Relaxed structures: In0.75Al0.1875Ga0.0625As/In0.25Al0.75As0.25Sb0.75 on In0.875Al0.125As(001)

Each layer is strained to the substrate's lattice, and an alloy is one quasirandom cell.

A superlattice of the two layers (Al21As32GaIn26Sb16), relaxed in r2SCAN:
96
Lattice="8.5334 0 0 0 8.5334 0 0 0 36.4166" pbc="T T T"
In 4.307 4.272 0.577
Al 4.263 8.518 0.563
In 8.503 4.287 0.824
In 0.033 8.51 0.767
As 2.312 0.009 2.11
As 6.249 8.511 2.074
As 2.212 4.249 2.184
As 6.323 4.276 2.245
In 2.235 2.115 3.725
In 6.312 2.088 3.683
In 2.235 6.41 3.675
In 6.305 6.437 3.708
As 8.52 2.12 5.119
As 0.009 6.41 5.083
As 4.297 2.125 5.389
As 4.261 6.404 5.36
In 8.508 4.285 6.638
In 8.511 8.514 6.636
Ga 4.285 4.282 6.7
Al 4.283 8.515 6.688
As 2.225 8.532 8.02
As 2.229 4.265 8.067
As 6.303 8.431 8.112
As 6.297 4.366 8.154
In 2.197 2.104 9.574
In 6.341 2.111 9.571
In 2.191 6.427 9.576
Al 6.341 6.425 9.572
As 8.431 6.42 10.913
As 0.003 2.119 11.005
As 4.372 6.517 11.098
As 4.269 2.022 11.191
In 4.268 4.291 12.541
In 8.528 4.293 12.462
In 8.501 8.513 12.53
Al 4.295 8.516 12.593
As 6.316 0.009 14.049
As 2.104 4.291 14.021
As 6.426 4.261 14.007
As 2.213 8.513 13.965
In 2.127 2.123 15.524
In 6.404 6.361 15.546
In 6.406 2.178 15.579
In 2.128 6.417 15.565
As 0.017 2.223 17.132
As 4.247 2.246 17.085
As 4.277 6.304 17.075
As 8.52 6.327 17.117
In 4.348 0.005 18.484
Al 0.084 4.288 18.533
Al 4.186 4.285 18.486
In 8.426 0.001 18.584
As 2.169 4.368 19.942
Sb 6.368 4.253 20.013
Sb 2.165 8.453 20.138
As 6.337 0.01 20.198
Al 6.286 6.458 21.527
Al 6.287 2.07 21.568
In 2.225 2.275 21.574
Al 2.25 6.261 21.563
As 4.29 6.374 23.014
Sb 8.516 6.38 22.989
As 4.365 2.138 23.122
Sb 8.439 2.136 23.111
Al 4.321 4.282 24.422
Al 4.294 8.501 24.426
Al 8.491 4.296 24.596
Al 8.52 8.49 24.594
Sb 2.179 4.339 26.002
Sb 2.18 8.445 26.037
Sb 6.359 4.277 26.11
Sb 6.366 8.525 26.15
In 2.141 2.133 27.697
Al 6.391 2.176 27.705
Al 2.149 6.383 27.679
Al 6.39 6.362 27.699
Sb 4.27 6.31 29.244
Sb 8.532 6.309 29.255
Sb 4.349 2.234 29.353
Sb 8.451 2.234 29.371
In 4.379 8.503 30.921
Al 0.076 4.314 31.018
Al 4.193 4.311 30.957
In 8.388 8.501 30.978
As 2.18 4.374 32.403
Sb 6.354 4.287 32.511
Sb 2.146 8.445 32.518
As 6.349 8.513 32.652
Al 6.273 2.047 34.009
In 2.237 2.243 33.998
Al 2.261 6.292 34.003
Al 6.276 6.48 34.048
Sb 0.017 6.37 35.429
Sb 8.44 2.157 35.502
As 4.254 6.479 35.491
As 4.356 2.039 35.556
